Relaxed surfaces of W2O5Cl2 (Fmm2)

Miller indices refer to the conventional cell with roughly a = 21.6 Å, b = 5.4 Å, c = 5.4 Å. A slab's termination, or an adsorbate's site, needn't be the most stable one. Unless it was free, the lattice is the bulk crystal's, which may come from another functional.

A (100) slab (2 Cl, 5 O and 2 W atoms), relaxed in r2SCAN+rVV10:
9
Lattice="3.8549 0 0 -0.0248 3.8548 0 0 0 22.9936" pbc="T T F"
Cl 0.025 3.805 7.371
O 1.885 0.055 9.645
W 3.643 0.21 9.635
O 3.787 1.97 9.645
O -0.002 3.832 11.497
O 1.885 0.055 13.348
O 3.787 1.97 13.348
W 3.643 0.21 13.358
Cl 0.025 3.805 15.622

A (100) slab (4 Cl, 10 O and 4 W atoms), relaxed in r2SCAN+rVV10 with the first 10 atoms held:
18
Lattice="3.8549 0 0 -0.0248 3.8548 0 0 0 33.7807" pbc="T T F"
O -0.003 3.833 11.497
O 1.885 0.056 13.351
W 3.643 0.21 13.359
O 3.786 1.969 13.351
Cl 0.026 3.804 15.624
Cl 1.966 1.877 18.157
O 1.871 0.042 20.43
O 3.8 1.983 20.43
W 1.703 2.138 20.421
O 1.937 1.906 22.284
Cl 0.025 3.805 7.371
O 1.885 0.055 9.645
W 3.643 0.21 9.635
O 3.787 1.97 9.645
O 1.872 0.042 24.135
O 3.8 1.982 24.135
W 1.703 2.138 24.146
Cl 1.965 1.878 26.41
